Relaxed structures from a DFT study of Ni on Si's site at the C core of the basal 30° Shockley partial in SiC (P63mc)

They can include metastable forms and reference structures, such as a clean host or a free molecule. Learned potentials proposed many of the starting structures, and made any amorphous part.

The defect in the dipole's cell (C448NiSi447), relaxed in r2SCAN:
896
Lattice="19.1785 -20.1684 -0.681 18.2296 20.1684 0.7312 0 0 12.3107" pbc="T T T"
Si 20.814 -2.2 0.13
C 15.354 -0.337 0.063
Si 11.838 0.246 0.084
C 17.271 -17.957 0.192
Si 20.836 -17.332 0.195
C 20.888 -15.442 0.248
C 20.895 -5.353 0.241
Si 19.103 -4.728 0.229
C 19.048 -2.834 0.156
C 24.43 -2.8 0.183
Si 15.48 -2.225 0.193
Si 26.207 -2.137 0.195
C 15.553 -15.435 0.286
Si 19.114 -14.809 0.26
C 19.141 -12.913 0.291
C 24.502 -12.926 0.312
Si 15.585 -12.289 0.327
Si 20.926 -12.289 0.291
C 15.593 -10.405 0.328
C 20.932 -10.398 0.302
Si 17.369 -9.773 0.304
Si 22.714 -9.762 0.322
C 17.362 -7.88 0.286
C 22.705 -7.861 0.316
Si 15.583 -7.264 0.303
Si 20.918 -7.244 0.283
C 15.563 -5.38 0.276
Si 13.781 -4.768 0.326
Si 24.472 -4.696 0.277
C 13.74 -2.881 0.299
C 13.806 -12.904 0.366
C 10.257 -10.392 0.432
C 26.288 -10.403 0.381
Si 12.037 -9.777 0.381
Si 28.071 -9.769 0.446
C 12.033 -7.895 0.364
Si 10.252 -7.292 0.429
Si 26.284 -7.212 0.39
C 10.247 -5.423 0.441
C 26.28 -5.3 0.357
Si 10.245 -2.349 0.397
C 28.066 -7.856 0.474
Si 8.476 -4.793 0.512
Si 29.895 -4.699 0.542
C 31.673 -5.351 0.595
C 8.479 -2.919 0.56
C 29.94 -2.802 0.603
Si 8.656 0.24 0.638
C 3.222 -2.844 0.671
Si 5.001 -2.222 0.659
Si 31.754 -2.192 0.689
C 5.08 -0.327 0.753
C 31.881 -0.297 0.837
Si 3.329 0.313 0.779
Si 35.423 0.321 0.838
Si 30.143 0.344 0.91
C 3.428 2.203 0.873
Si 7.051 2.788 0.938
C 8.845 2.112 0.988
C 30.202 2.242 1.025
Si 33.74 2.845 0.962
C 7.09 4.685 0.993
Si 5.304 5.339 0.963
Si 7.112 7.861 1.037
Si 28.48 2.971 1.142
Si 10.697 5.295 1.114
Si 32.018 5.374 1.07
C 10.689 7.21 1.118
C 12.495 4.679 1.244
C 28.49 4.826 1.164
Si 26.71 5.42 1.24
C 26.708 7.297 1.233
Si 12.472 7.849 1.195
Si 28.488 7.903 1.175
C 12.465 9.751 1.209
Si 24.927 10.398 1.231
C 24.93 12.28 1.23
Si 12.472 12.922 1.245
C 24.997 2.252 1.313
Si 12.519 2.781 1.336
C 17.864 4.724 1.348
C 23.182 4.752 1.319
Si 16.074 5.346 1.314
Si 21.404 5.372 1.338
C 16.051 7.243 1.274
C 21.384 7.264 1.306
Si 17.827 7.875 1.298
Si 23.154 7.896 1.284
C 17.818 9.765 1.289
C 23.15 9.776 1.267
Si 14.248 10.388 1.257
Si 19.597 10.399 1.292
C 14.253 12.29 1.28
C 19.604 12.292 1.301
Si 17.828 12.915 1.308
Si 23.159 12.908 1.275
C 17.854 14.805 1.341
C 23.176 14.792 1.308
Si 16.082 15.438 1.339
Si 21.412 15.431 1.342
Si 25.071 0.352 1.434
C 14.335 2.186 1.41
C 19.702 2.215 1.421
Si 17.913 2.834 1.416
Si 23.222 2.864 1.368
C 16.134 17.334 1.401
Si 17.924 17.964 1.419
C 23.34 -0.298 1.522
Si 19.797 0.32 1.524
C 18.005 19.859 1.497
C 18.044 -0.322 1.56
Si 14.44 0.294 1.595
C 19.932 -17.959 1.72
Si 18.168 -17.329 1.739
C 16.389 -2.846 1.732
C 21.727 -2.822 1.692
Si 18.145 -2.21 1.682
Si 23.499 -2.182 1.686
C 12.663 -0.358 1.714
C 18.216 -15.439 1.794
Si 16.447 -14.805 1.825
Si 21.792 -14.814 1.797
C 21.819 -12.915 1.828
Si 18.252 -12.29 1.835
Si 23.606 -12.293 1.849
C 18.26 -10.402 1.841
Si 20.039 -9.767 1.838
C 20.03 -7.871 1.824
Si 18.247 -7.253 1.818
C 18.224 -5.365 1.781
C 23.58 -5.334 1.818
Si 16.44 -4.74 1.796
Si 21.78 -4.718 1.774
C 27.206 -2.721 1.814
Si 12.828 -2.24 1.828
C 16.471 -12.913 1.856
Si 12.924 -12.276 1.917
C 12.928 -10.399 1.911
C 23.61 -10.396 1.867
Si 14.703 -9.773 1.87
Si 25.393 -9.759 1.911
C 14.696 -7.883 1.852
C 25.387 -7.848 1.918
Si 12.914 -7.272 1.892
Si 23.597 -7.23 1.859
C 12.896 -5.389 1.881
Si 27.19 -4.655 1.902
Si 9.364 -9.777 1.981
C 9.362 -7.903 1.973
Si 7.589 -7.28 2.032
Si 28.965 -7.224 2.031
C 28.975 -5.318 2.049
Si 11.116 -4.772 1.965
C 11.073 -2.856 1.988
C 7.596 -5.406 2.06
Si 5.838 -4.752 2.115
Si 7.66 -2.264 2.137
Si 29.051 -2.16 2.143
Si 32.582 -4.723 2.159
C 5.873 -2.858 2.175
C 32.633 -2.825 2.227
Si 2.35 -2.208 2.22
C 7.81 -0.37 2.221
Si 34.433 -2.201 2.267
C 2.423 -0.313 2.296
Si 0.67 0.319 2.318
Si 6.02 0.288 2.289
Si 27.634 0.549 2.346
C 34.523 -0.306 2.366
Si 32.763 0.329 2.402
C 6.123 2.176 2.444
Si 4.343 2.821 2.429
C 29.274 -0.293 2.454
C 32.846 2.219 2.496
C 4.394 4.714 2.486
Si 9.78 2.728 2.613
Si 31.093 2.861 2.566
C 9.79 4.647 2.618
C 31.126 4.75 2.615
Si 8.001 5.311 2.555
C 8.008 7.223 2.581
Si 9.793 7.85 2.647
C 27.619 2.368 2.705
Si 29.37 5.418 2.695
C 13.375 7.231 2.749
C 29.377 7.295 2.706
C 9.787 9.756 2.675
Si 11.57 10.392 2.739
Si 25.851 2.917 2.823
C 25.827 4.79 2.797
Si 13.396 5.33 2.782
Si 24.054 5.396 2.843
C 18.721 7.255 2.843
C 24.043 7.281 2.82
Si 15.154 7.866 2.801
Si 20.493 7.884 2.843
Si 25.817 7.902 2.778
C 15.144 9.759 2.801
C 20.486 9.77 2.829
C 25.815 9.776 2.763
Si 16.926 10.394 2.826
Si 22.262 10.402 2.811
C 11.569 12.3 2.769
C 16.932 12.291 2.842
C 22.269 12.291 2.816
Si 15.153 12.915 2.829
Si 20.496 12.915 2.842
C 11.604 2.135 2.879
C 22.355 2.23 2.926
Si 15.238 2.824 2.935
Si 20.575 2.847 2.945
C 15.191 4.714 2.854
C 20.527 4.736 2.887
Si 18.745 5.36 2.881
C 15.179 14.808 2.862
C 20.518 14.802 2.874
Si 18.75 15.436 2.89
C 18.797 17.33 2.948
C 26.052 -0.248 2.988
Si 22.442 0.335 3.04
C 17.037 2.206 2.965
C 15.404 -0.334 3.121
C 20.694 -0.311 3.084
Si 17.147 0.311 3.079
C 19.046 -2.833 3.237
Si 20.811 -2.199 3.21
C 17.271 -17.957 3.269
Si 20.836 -17.332 3.271
C 20.888 -15.442 3.326
Si 19.114 -14.809 3.337
C 20.894 -5.353 3.321
Si 19.102 -4.728 3.308
C 13.745 -2.869 3.349
C 24.446 -2.787 3.259
Si 15.491 -2.221 3.261
Si 26.235 -2.118 3.278
Si 11.791 0.254 3.297
C 15.554 -15.434 3.363
C 13.807 -12.904 3.444
C 19.141 -12.913 3.369
C 24.499 -12.923 3.39
Si 15.585 -12.288 3.403
Si 20.925 -12.289 3.368
C 15.593 -10.404 3.403
C 20.932 -10.398 3.38
Si 17.369 -9.772 3.381
Si 22.714 -9.763 3.4
C 12.034 -7.894 3.443
C 17.362 -7.879 3.362
C 22.705 -7.862 3.394
Si 15.583 -7.261 3.38
Si 20.917 -7.244 3.362
C 15.563 -5.376 3.351
C 26.282 -5.299 3.433
Si 13.784 -4.759 3.396
Si 24.478 -4.69 3.354
C 10.257 -10.39 3.511
C 26.288 -10.403 3.459
Si 12.037 -9.775 3.458
Si 28.071 -9.768 3.524
Si 10.252 -7.29 3.498
Si 26.285 -7.211 3.466
C 10.247 -5.421 3.51
C 28.067 -7.855 3.551
Si 8.477 -4.793 3.598
Si 29.894 -4.7 3.624
Si 10.23 -2.321 3.62
C 31.673 -5.351 3.673
C 8.474 -2.92 3.663
C 3.221 -2.844 3.744
C 29.936 -2.804 3.693
Si 4.999 -2.221 3.73
Si 31.749 -2.188 3.774
C 5.081 -0.326 3.803
Si 3.329 0.313 3.84
C 31.861 -0.294 3.933
Si 8.592 0.262 3.854
Si 35.425 0.321 3.917
C 3.427 2.203 3.948
Si 30.102 0.352 4.005
Si 7.035 2.804 4.02
Si 33.741 2.846 4.039
Si 5.299 5.344 4.041
C 8.81 2.14 4.08
C 30.205 2.24 4.109
C 7.081 4.697 4.071
Si 32.019 5.374 4.148
Si 7.111 7.862 4.114
C 10.218 -0.506 4.165
Si 28.474 2.927 4.229
C 28.486 4.802 4.245
Si 10.7 5.301 4.186
C 10.691 7.214 4.193
C 12.505 4.695 4.311
Si 26.712 5.414 4.319
C 26.709 7.294 4.311
Si 12.474 7.855 4.273
Si 28.487 7.906 4.253
C 12.465 9.755 4.287
C 23.149 9.776 4.345
Si 14.249 10.39 4.334
Si 24.926 10.399 4.309
C 24.929 12.28 4.309
Si 12.472 12.923 4.323
C 24.997 2.261 4.388
Si 12.539 2.803 4.399
Si 23.222 2.865 4.443
C 17.865 4.727 4.427
C 23.181 4.753 4.397
Si 16.078 5.352 4.391
Si 21.403 5.373 4.415
C 16.053 7.248 4.352
C 21.383 7.265 4.384
Si 17.828 7.877 4.376
Si 23.153 7.896 4.361
C 17.819 9.766 4.367
Si 19.597 10.399 4.37
C 14.254 12.291 4.357
C 19.605 12.293 4.38
Si 17.829 12.915 4.386
Si 23.159 12.908 4.352
C 17.854 14.805 4.419
C 23.175 14.792 4.382
Si 16.082 15.438 4.417
Si 21.411 15.431 4.418
Si 25.11 0.369 4.495
C 14.359 2.197 4.479
C 19.705 2.216 4.499
Si 17.917 2.837 4.494
C 16.135 17.333 4.478
Si 17.925 17.964 4.497
C 18.044 -0.318 4.645
C 23.359 -0.289 4.583
Si 19.797 0.321 4.607
C 18.006 19.859 4.577
C 12.848 -0.36 4.741
Si 14.538 0.302 4.651
C 19.935 -17.96 4.799
Si 18.169 -17.33 4.817
C 16.381 -2.839 4.814
C 21.731 -2.819 4.767
Si 18.141 -2.207 4.763
Si 23.503 -2.174 4.759
C 18.217 -15.44 4.872
Si 16.447 -14.805 4.903
Si 21.79 -14.81 4.875
C 16.471 -12.912 4.934
C 21.817 -12.913 4.906
Si 18.252 -12.289 4.913
Si 23.606 -12.293 4.927
C 18.259 -10.401 4.919
C 23.61 -10.396 4.946
Si 14.707 -9.776 4.948
Si 20.038 -9.767 4.916
C 14.705 -7.892 4.929
C 20.028 -7.871 4.902
Si 18.245 -7.251 4.896
Si 23.597 -7.23 4.936
C 18.22 -5.362 4.86
C 23.581 -5.334 4.892
Si 16.434 -4.734 4.875
Si 21.782 -4.715 4.851
C 27.197 -2.731 4.896
Si 12.873 -2.25 4.894
Si 12.925 -12.274 4.994
C 12.929 -10.397 4.989
Si 25.394 -9.759 4.989
C 25.388 -7.847 4.995
Si 12.931 -7.282 4.97
C 12.928 -5.413 4.958
Si 11.154 -4.833 5.034
Si 27.188 -4.658 4.98
C 11.169 -3.004 5.044
Si 9.366 -9.771 5.06
C 9.365 -7.891 5.052
Si 7.589 -7.278 5.111
Si 28.965 -7.226 5.109
C 7.591 -5.405 5.139
C 28.973 -5.322 5.128
Si 5.83 -4.756 5.193
Si 32.584 -4.724 5.236
Si 7.605 -2.25 5.214
Si 29.022 -2.148 5.222
C 5.846 -2.869 5.253
C 32.638 -2.828 5.303
Si 2.357 -2.208 5.3
Si 34.435 -2.201 5.344
C 7.618 -0.357 5.311
C 2.442 -0.313 5.377
C 34.529 -0.306 5.441
Si 0.678 0.318 5.397
Si 5.932 0.304 5.377
C 29.161 -0.263 5.515
Si 32.775 0.33 5.471
C 6.1 2.19 5.522
Si 4.333 2.833 5.509
C 32.849 2.22 5.573
Si 31.097 2.863 5.641
C 4.388 4.722 5.564
Si 8.003 5.313 5.63
Si 9.801 2.746 5.671
C 9.796 4.657 5.692
C 31.127 4.751 5.692
C 8.008 7.223 5.658
Si 9.793 7.85 5.724
C 27.59 2.372 5.778
Si 29.372 5.42 5.764
C 13.376 7.235 5.827
C 29.378 7.296 5.78
C 9.787 9.756 5.753
C 25.816 9.779 5.84
Si 11.57 10.392 5.818
C 11.57 12.3 5.847
C 10.253 -0.503 5.901
C 11.638 2.169 5.918
Si 25.836 2.928 5.898
C 15.194 4.721 5.932
C 25.821 4.797 5.877
Si 13.398 5.335 5.86
Si 24.05 5.4 5.921
C 18.721 7.256 5.922
C 24.042 7.284 5.898
Si 15.155 7.867 5.88
Si 20.494 7.884 5.921
Si 25.818 7.904 5.855
C 15.145 9.76 5.879
C 20.487 9.771 5.907
Si 16.926 10.395 5.904
Si 22.263 10.403 5.889
C 16.933 12.291 5.92
C 22.269 12.292 5.894
Si 15.154 12.915 5.907
Si 20.497 12.916 5.92
C 15.18 14.807 5.939
C 25.946 -0.285 6.044
C 17.041 2.211 6.044
C 22.359 2.23 6.004
Si 15.245 2.834 6.01
Si 20.577 2.847 6.024
C 20.528 4.736 5.966
Si 18.746 5.361 5.96
C 20.52 14.803 5.953
Si 18.752 15.437 5.968
C 18.801 17.332 6.027
Si 22.455 0.335 6.111
Si 27.589 0.553 6.14
C 15.407 -0.319 6.225
C 20.704 -0.31 6.161
Si 11.877 0.291 6.191
Si 17.151 0.317 6.174
C 17.271 -17.957 6.348
C 19.049 -2.832 6.314
C 24.43 -2.8 6.338
Si 20.815 -2.198 6.287
Si 20.837 -17.332 6.351
C 15.553 -15.435 6.442
C 20.888 -15.442 6.404
Si 19.114 -14.809 6.416
C 19.141 -12.913 6.447
Si 20.926 -12.289 6.447
C 17.36 -7.876 6.442
Si 20.917 -7.243 6.439
C 15.558 -5.368 6.432
C 20.895 -5.352 6.397
Si 19.103 -4.727 6.385
Si 24.472 -4.696 6.432
Si 15.49 -2.206 6.352
Si 26.207 -2.137 6.35
C 13.806 -12.904 6.522
C 24.502 -12.926 6.467
Si 15.585 -12.287 6.482
C 15.592 -10.403 6.483
C 20.932 -10.397 6.458
C 26.288 -10.404 6.537
Si 12.037 -9.773 6.536
Si 17.368 -9.77 6.459
Si 22.714 -9.762 6.478
C 12.033 -7.89 6.519
C 22.705 -7.86 6.471
Si 15.58 -7.256 6.458
Si 26.284 -7.212 6.545
C 26.28 -5.299 6.512
Si 13.778 -4.74 6.482
C 13.735 -2.837 6.453
Si 10.254 -2.301 6.511
C 10.258 -10.391 6.588
Si 28.071 -9.769 6.603
C 28.066 -7.856 6.63
Si 10.254 -7.281 6.584
C 10.251 -5.406 6.594
Si 8.482 -4.78 6.663
Si 29.895 -4.699 6.697
C 8.493 -2.901 6.706
C 31.673 -5.351 6.751
C 3.225 -2.843 6.828
C 29.94 -2.802 6.758
Si 5.005 -2.22 6.816
Si 31.754 -2.192 6.845
Si 8.68 0.251 6.753
C 5.086 -0.326 6.917
Si 3.332 0.313 6.939
C 31.881 -0.297 6.992
Si 35.423 0.321 6.994
C 3.428 2.203 7.03
Si 30.142 0.344 7.065
C 8.842 2.118 7.127
Si 7.049 2.79 7.085
Si 33.74 2.845 7.117
C 7.09 4.686 7.146
Si 5.304 5.339 7.117
C 30.202 2.242 7.181
Si 32.018 5.374 7.226
Si 7.112 7.86 7.192
Si 28.48 2.971 7.297
C 28.49 4.827 7.319
Si 10.702 5.297 7.264
C 10.69 7.212 7.272
Si 28.488 7.904 7.33
C 12.503 4.697 7.388
Si 26.71 5.42 7.396
C 16.052 7.247 7.431
C 26.708 7.297 7.388
Si 12.473 7.852 7.353
Si 23.154 7.897 7.439
C 12.465 9.753 7.366
C 17.818 9.766 7.445
C 23.15 9.777 7.423
Si 14.249 10.389 7.413
Si 19.597 10.399 7.447
Si 24.927 10.399 7.388
C 14.253 12.29 7.435
C 24.929 12.282 7.387
Si 12.473 12.922 7.401
Si 23.159 12.909 7.431
C 24.997 2.252 7.469
Si 12.537 2.801 7.458
Si 23.222 2.865 7.524
C 17.865 4.728 7.506
C 23.181 4.753 7.475
Si 16.077 5.352 7.472
Si 21.403 5.372 7.494
C 21.384 7.265 7.462
Si 17.828 7.876 7.454
C 19.604 12.293 7.457
Si 17.828 12.915 7.464
C 17.854 14.805 7.497
C 23.176 14.793 7.465
Si 16.082 15.438 7.495
Si 21.412 15.432 7.498
Si 25.071 0.352 7.59
C 14.356 2.214 7.551
C 19.705 2.217 7.578
Si 17.917 2.839 7.574
C 16.134 17.334 7.556
Si 17.924 17.964 7.575
C 18.054 -0.318 7.725
C 23.34 -0.297 7.679
Si 14.459 0.329 7.728
Si 19.803 0.321 7.686
C 18.005 19.859 7.653
C 21.728 -2.822 7.849
Si 18.146 -2.207 7.841
Si 23.499 -2.181 7.842
C 12.697 -0.274 7.798
C 19.933 -17.959 7.876
Si 18.168 -17.329 7.895
C 18.216 -15.439 7.949
C 18.223 -5.363 7.937
Si 21.78 -4.717 7.93
C 16.389 -2.842 7.891
Si 16.447 -14.805 7.98
Si 21.794 -14.815 7.952
C 16.472 -12.913 8.011
C 21.82 -12.916 7.983
Si 18.252 -12.289 7.991
Si 23.607 -12.293 8.004
C 18.26 -10.401 7.996
C 23.61 -10.396 8.023
Si 14.702 -9.769 8.025
Si 20.038 -9.767 7.994
C 14.693 -7.878 8.006
C 20.029 -7.871 7.98
Si 12.912 -7.262 8.045
Si 18.246 -7.251 7.973
Si 23.597 -7.23 8.015
C 12.891 -5.372 8.033
C 23.58 -5.334 7.973
Si 16.439 -4.734 7.952
C 27.206 -2.721 7.97
Si 12.817 -2.173 7.996
Si 12.924 -12.275 8.072
C 12.928 -10.397 8.066
Si 9.364 -9.774 8.135
Si 25.394 -9.76 8.066
C 9.362 -7.898 8.126
C 25.387 -7.848 8.073
Si 11.116 -4.743 8.116
Si 27.19 -4.655 8.057
C 11.066 -2.802 8.135
Si 7.591 -7.274 8.186
Si 28.965 -7.225 8.187
C 7.602 -5.396 8.213
C 28.975 -5.318 8.205
Si 5.843 -4.747 8.27
Si 32.582 -4.723 8.314
C 5.887 -2.851 8.33
Si 7.68 -2.254 8.29
Si 29.051 -2.16 8.298
C 32.633 -2.825 8.383
Si 2.351 -2.208 8.376
Si 34.433 -2.201 8.422
C 7.866 -0.362 8.377
Si 6.044 0.288 8.446
C 2.424 -0.313 8.454
C 34.522 -0.306 8.522
Si 0.67 0.319 8.474
Si 27.634 0.549 8.502
C 29.274 -0.293 8.61
Si 32.763 0.329 8.558
C 6.132 2.176 8.598
Si 4.348 2.82 8.585
C 4.396 4.713 8.641
C 32.846 2.219 8.651
Si 9.78 2.704 8.737
Si 31.093 2.861 8.722
Si 8.003 5.304 8.708
C 8.01 7.218 8.736
C 9.8 4.635 8.768
C 31.126 4.75 8.771
Si 9.794 7.847 8.803
C 9.787 9.753 8.831
C 27.619 2.368 8.86
Si 13.392 5.321 8.941
Si 29.37 5.418 8.85
C 13.374 7.226 8.908
C 29.377 7.295 8.861
Si 25.818 7.903 8.934
C 25.816 9.777 8.918
Si 11.57 10.391 8.896
C 11.569 12.299 8.924
C 11.63 2.137 8.963
Si 25.851 2.917 8.979
C 15.19 4.716 9.013
C 20.526 4.736 9.044
C 25.827 4.791 8.953
Si 18.744 5.361 9.039
Si 24.054 5.397 8.998
C 18.721 7.255 9
C 24.043 7.282 8.976
Si 15.153 7.864 8.959
Si 20.493 7.884 8.999
C 15.143 9.758 8.958
C 20.486 9.771 8.985
Si 16.925 10.393 8.982
Si 22.262 10.403 8.967
C 16.932 12.291 8.997
C 22.268 12.291 8.971
Si 15.153 12.915 8.985
Si 20.496 12.915 8.997
C 15.179 14.807 9.017
C 20.518 14.802 9.03
Si 18.751 15.436 9.046
C 26.053 -0.248 9.143
C 17.033 2.207 9.122
C 22.354 2.23 9.083
Si 15.236 2.828 9.09
Si 20.574 2.847 9.103
C 18.798 17.33 9.104
C 20.695 -0.311 9.244
Si 17.137 0.311 9.238
Si 22.443 0.335 9.199
C 15.386 -0.331 9.272
C 17.271 -17.957 9.425
Si 20.839 -17.333 9.427
C 19.047 -2.833 9.394
C 24.447 -2.787 9.415
Si 15.482 -2.218 9.415
Si 20.812 -2.198 9.367
Si 26.235 -2.118 9.434
Ni 11.677 0.21 9.444
C 15.553 -15.434 9.518
C 20.889 -15.442 9.481
Si 19.115 -14.809 9.492
C 19.142 -12.914 9.524
C 24.5 -12.924 9.545
Si 20.926 -12.289 9.524
C 20.932 -10.398 9.535
Si 17.369 -9.771 9.536
C 17.361 -7.878 9.517
C 22.705 -7.862 9.549
Si 15.581 -7.259 9.535
Si 20.917 -7.244 9.517
C 15.56 -5.373 9.506
C 20.894 -5.353 9.476
Si 13.78 -4.752 9.547
Si 19.102 -4.728 9.464
Si 24.478 -4.69 9.509
C 13.732 -2.86 9.504
C 13.807 -12.904 9.599
Si 15.585 -12.288 9.558
C 15.592 -10.403 9.557
C 26.288 -10.405 9.614
Si 12.037 -9.774 9.611
Si 22.714 -9.763 9.555
C 12.033 -7.892 9.595
Si 10.253 -7.287 9.648
Si 26.285 -7.212 9.622
C 26.282 -5.3 9.588
C 10.257 -10.39 9.665
Si 28.071 -9.769 9.679
C 28.067 -7.856 9.706
C 10.25 -5.415 9.659
C 31.673 -5.351 9.829
Si 8.483 -4.785 9.754
Si 29.894 -4.7 9.78
C 8.488 -2.905 9.823
C 29.936 -2.804 9.848
Si 10.251 -2.303 9.8
C 3.226 -2.843 9.898
Si 5.006 -2.22 9.884
Si 31.749 -2.188 9.929
C 5.092 -0.325 9.955
Si 3.335 0.312 9.993
Si 8.634 0.283 10.025
C 31.861 -0.294 10.088
Si 35.425 0.321 10.072
C 3.432 2.202 10.103
Si 30.102 0.352 10.16
C 8.826 2.147 10.23
Si 7.041 2.804 10.174
Si 33.74 2.846 10.194
C 7.085 4.695 10.226
Si 5.301 5.343 10.196
C 30.205 2.24 10.265
Si 10.702 5.284 10.342
Si 32.019 5.374 10.303
C 10.69 7.204 10.348
Si 7.112 7.859 10.27
Si 28.474 2.927 10.384
C 28.486 4.802 10.4
Si 12.472 7.848 10.43
Si 28.487 7.906 10.408
C 12.464 9.75 10.443
C 10.252 -0.515 10.54
C 24.997 2.261 10.543
Si 12.525 2.732 10.544
C 12.494 4.656 10.461
Si 26.712 5.414 10.474
C 16.052 7.244 10.509
C 21.384 7.265 10.539
C 26.709 7.294 10.466
Si 17.827 7.875 10.532
Si 23.154 7.897 10.516
C 17.818 9.765 10.523
C 23.15 9.777 10.5
Si 14.248 10.388 10.49
Si 19.596 10.399 10.525
Si 24.927 10.4 10.464
C 14.253 12.29 10.513
C 19.604 12.292 10.535
C 24.93 12.282 10.462
Si 12.472 12.922 10.479
Si 17.828 12.914 10.542
Si 23.16 12.91 10.506
C 23.177 14.794 10.536
C 14.345 2.179 10.63
Si 23.223 2.865 10.599
C 17.862 4.724 10.584
C 23.181 4.754 10.552
Si 16.074 5.347 10.551
Si 21.404 5.373 10.571
C 17.854 14.804 10.574
Si 16.082 15.438 10.572
Si 21.413 15.432 10.572
C 16.135 17.333 10.634
C 23.361 -0.289 10.739
Si 25.111 0.369 10.651
C 19.699 2.215 10.657
Si 17.91 2.834 10.652
Si 17.925 17.964 10.652
C 18.005 19.859 10.732
C 18.031 -0.321 10.802
Si 14.471 0.29 10.772
Si 19.789 0.319 10.764
C 21.732 -2.82 10.923
Si 18.137 -2.21 10.918
Si 23.504 -2.174 10.915
C 19.936 -17.96 10.953
Si 18.169 -17.33 10.972
C 18.217 -15.44 11.027
Si 21.791 -14.811 11.03
C 18.22 -5.364 11.015
C 23.582 -5.335 11.047
Si 16.433 -4.737 11.029
Si 21.783 -4.716 11.006
C 16.377 -2.842 10.967
C 12.778 -0.426 10.96
Si 16.447 -14.806 11.058
C 16.471 -12.912 11.089
C 21.818 -12.914 11.061
Si 12.924 -12.275 11.148
Si 18.252 -12.29 11.068
Si 23.606 -12.293 11.083
C 12.929 -10.397 11.143
C 18.259 -10.402 11.073
C 23.61 -10.396 11.101
Si 14.707 -9.778 11.103
Si 20.038 -9.768 11.071
Si 25.394 -9.76 11.144
C 14.706 -7.895 11.084
C 20.029 -7.871 11.057
Si 12.93 -7.289 11.123
Si 18.245 -7.252 11.051
Si 23.597 -7.23 11.091
C 12.927 -5.421 11.11
Si 27.188 -4.658 11.135
C 27.197 -2.731 11.051
Si 12.857 -2.295 11.067
Si 9.366 -9.772 11.213
C 9.366 -7.892 11.203
C 25.388 -7.848 11.15
Si 11.149 -4.851 11.193
C 11.158 -3.029 11.22
Si 7.589 -7.278 11.263
Si 28.965 -7.226 11.264
C 7.592 -5.405 11.29
C 28.973 -5.322 11.283
Si 5.831 -4.755 11.347
Si 32.584 -4.724 11.391
C 5.85 -2.867 11.408
Si 7.61 -2.251 11.373
Si 29.022 -2.148 11.377
C 32.638 -2.828 11.458
Si 2.358 -2.208 11.453
Si 34.435 -2.201 11.499
C 7.634 -0.354 11.468
C 2.442 -0.313 11.528
Si 5.939 0.306 11.527
C 34.529 -0.306 11.596
Si 0.678 0.318 11.55
Si 32.775 0.33 11.626
C 29.162 -0.263 11.671
C 6.107 2.19 11.678
C 32.849 2.22 11.729
Si 4.337 2.832 11.664
C 4.39 4.721 11.719
Si 9.803 2.737 11.839
Si 31.097 2.863 11.796
C 31.127 4.751 11.847
Si 8.004 5.309 11.788
C 8.008 7.221 11.814
C 27.591 2.372 11.933
C 9.796 4.649 11.852
Si 29.372 5.42 11.919
C 29.377 7.296 11.935
Si 9.794 7.846 11.879
C 9.787 9.753 11.907
C 25.821 4.797 12.032
Si 13.387 5.308 12.015
C 13.371 7.218 11.982
Si 15.151 7.86 12.035
Si 25.818 7.904 12.01
C 15.142 9.755 12.035
C 25.816 9.779 11.995
Si 11.569 10.391 11.973
Si 22.263 10.403 12.044
C 11.569 12.299 12.002
C 22.27 12.292 12.048
C 11.629 2.134 12.099
Si 25.836 2.928 12.053
C 15.185 4.704 12.089
C 20.528 4.735 12.121
Si 18.745 5.36 12.115
Si 24.051 5.4 12.076
C 18.721 7.254 12.077
C 24.042 7.284 12.053
Si 20.494 7.884 12.076
C 20.486 9.771 12.062
Si 16.924 10.392 12.059
C 16.932 12.29 12.075
Si 15.153 12.914 12.062
Si 20.497 12.915 12.075
C 15.18 14.806 12.095
C 20.52 14.803 12.107
Si 18.752 15.437 12.123
C 10.22 -0.553 12.176
C 25.946 -0.285 12.199
C 17.026 2.202 12.201
C 22.358 2.229 12.159
Si 15.225 2.812 12.17
Si 20.576 2.846 12.179
C 18.801 17.332 12.181
C 20.702 -0.312 12.314
Si 17.121 0.309 12.322
Si 22.453 0.335 12.265
Si 27.589 0.553 12.296
